Relaxed surfaces of Fe3Mn3PSiB (P-6)

Miller indices refer to the conventional cell with roughly a = 6.1 Å, c = 3.1 Å. A slab's termination, or an adsorbate's site, needn't be the most stable one. Unless it was free, the lattice is the bulk crystal's, which may come from another functional.

A (11-21) slab (5 B, 15 Fe, 15 Mn, 5 P and 5 Si atoms, net moment 79.7 μB), relaxed in r2SCAN with the first 15 atoms held:
45
Lattice="6.8439 0 0 -1.3667 6.7061 0 0 0 24.0429" pbc="T T F"
B 2.055 2.516 10.387
Fe 3.412 4.175 10.409
P 5.477 1.12 11.469
Si 0.003 5.591 11.469
Mn 2.42 6.121 11.695
Mn 5.515 3.514 11.756
Mn 0.972 1.269 12.04
Fe 3.41 2.123 12
Fe 1.4 3.767 11.999
B 3.425 4.194 12.552
Fe 4.782 5.853 12.574
Si 2.74 0.562 13.634
P 0.003 2.797 13.634
Mn 5.156 1.093 13.859
Mn 0.041 5.191 13.921
Si 4.138 2.176 7.079
P 1.26 4.446 7.063
Mn 2.796 0.135 7.427
Mn -0.334 2.742 7.389
Mn 3.632 4.554 7.699
Fe -0.721 5.529 7.685
Fe 5.557 0.433 7.761
B 0.732 0.873 8.162
Fe 2.083 2.523 8.216
Si 5.452 3.902 9.291
P 2.736 6.125 9.319
Mn 1.022 4.435 9.524
Mn 4.147 1.821 9.595
Fe 2.042 0.452 9.826
Fe 0.037 2.082 9.819
Mn 5.075 6.276 9.904
Fe 4.78 3.746 14.202
Fe 2.739 5.442 14.206
Mn 2.339 2.932 14.289
Fe 0.649 0.79 14.648
B 4.777 5.819 14.677
Mn 2.751 0.172 16.022
Mn -0.311 2.738 15.953
Si 4.17 2.189 16.06
P 1.345 4.505 16.101
Fe 5.613 0.32 16.356
Mn 3.703 4.55 16.362
Fe -0.779 5.49 16.381
B 0.747 0.882 16.684
Fe 1.988 2.432 16.875

A (10-10) slab (2 B, 6 Fe, 6 Mn, 2 P and 2 Si atoms, net moment 31.9 μB), relaxed in r2SCAN with the first 6 atoms held:
18
Lattice="3.0623 0 0 0 6.1206 0 0 0 23.6275" pbc="T T F"
Fe 0 5.372 10.488
P 0 3.06 10.955
Mn 1.531 1.212 11.187
Mn 1.531 4.185 12.441
Si 0 0 12.722
Fe 0 2.309 13.192
Mn 1.531 1.191 7.185
Si 0 3.128 7.351
Fe 0 5.374 7.891
B 1.531 0.005 9.219
Fe 0 1.503 9.173
Mn 1.531 3.794 9.239
Mn 1.531 0.751 14.529
B 1.531 3.057 14.47
Fe 0 4.542 14.502
Fe 0 2.365 15.847
P 0 0.09 16.269
Mn 1.531 4.393 16.475

A (20-21) slab (6 B, 18 Fe, 18 Mn, 6 P and 6 Si atoms, net moment 94.6 μB), relaxed in r2SCAN with the first 20 atoms held:
54
Lattice="6.1206 0 0 3.0603 8.0998 0 0 0 25.7938" pbc="T T F"
Fe 4.622 0.001 10.638
Mn 7.969 5.634 11.148
Si 3.06 3.472 11.307
B 6.121 1.158 11.641
Fe 3.809 7.25 11.621
Mn 2.336 1.125 11.679
Fe 6.871 3.165 11.662
P 6.121 6.943 11.975
Mn 4.996 4.814 12.096
Fe 4.622 2.316 12.642
Mn 7.969 7.95 13.152
Si 3.06 5.787 13.311
Fe 0.748 1.465 13.625
B 6.121 3.473 13.645
Mn 2.336 3.44 13.683
Fe 6.871 5.48 13.666
P 3.06 1.159 13.979
Mn 4.996 7.129 14.1
Fe 4.622 4.632 14.646
Mn 4.909 2.165 15.156
Si 6.112 6.872 7.217
Mn 1.795 0.881 7.266
Fe 3.757 2.689 7.616
Mn 5.422 4.571 7.713
Fe 3.771 6.58 7.695
P 6.051 2.229 7.771
B 3.09 4.572 7.814
Mn 4.894 0.181 8.114
Fe 7.706 5.811 8.559
Mn 1.782 3.295 9.033
Si 3.051 1.183 9.328
Fe 0.744 0.84 9.647
Fe 3.832 4.963 9.68
B 3.048 6.94 9.656
Mn 5.437 6.917 9.7
P 6.168 4.625 9.974
Mn 5.002 2.506 10.061
Si 0.026 0.001 15.289
B 6.096 5.803 15.636
Fe 6.882 7.776 15.611
Fe 6.85 3.81 15.69
Mn 2.35 5.778 15.682
P 3.053 3.496 15.94
Mn 1.893 1.389 16.084
Fe 4.681 6.978 16.803
Mn 4.804 4.489 17.182
B 3.206 0.05 17.531
Mn 5.398 0.018 17.6
Fe 3.77 1.972 17.576
Si 6.058 2.396 17.559
Fe 6.799 6.103 17.635
Mn 1.953 3.738 18.048
P 3.036 5.923 18.081
Fe 1.636 1.003 18.488

A (11-20) slab (4 B, 12 Fe, 12 Mn, 4 P and 4 Si atoms, net moment 63.5 μB), relaxed in r2SCAN with the first 15 atoms held:
36
Lattice="3.0623 0 0 0 10.6012 0 0 0 25.7108" pbc="T T F"
Mn 1.531 7.299 10.488
Mn 1.531 3.252 10.575
Mn 1.531 0.05 10.976
P 0 1.767 11.699
B 1.531 5.301 11.699
Si 0 8.834 11.699
Fe 0 6.6 12.448
Fe 0 4.003 12.45
Fe 0 10.6 13.261
Mn 1.531 1.998 13.548
Mn 1.531 8.553 13.635
Mn 1.531 5.351 14.036
B 1.531 0 14.76
Si 0 3.534 14.76
P 0 7.067 14.76
Fe 0 10.53 7.057
Mn 1.531 1.932 7.52
Mn 1.531 8.555 7.554
Mn 1.531 5.354 8.097
Si 0 3.518 8.578
P 0 7.087 8.632
B 1.531 10.571 8.67
Fe 0 1.274 9.38
Fe 0 9.298 9.39
Fe 0 5.29 10.185
Fe 0 1.29 15.522
Fe 0 9.319 15.562
Fe 0 5.297 16.331
Mn 1.531 7.301 16.582
Mn 1.531 3.274 16.665
Mn 1.531 0.066 17.157
P 0 1.801 17.805
B 1.531 5.259 17.788
Si 0 8.801 17.906
Fe 0 6.511 18.494
Fe 0 3.991 18.582
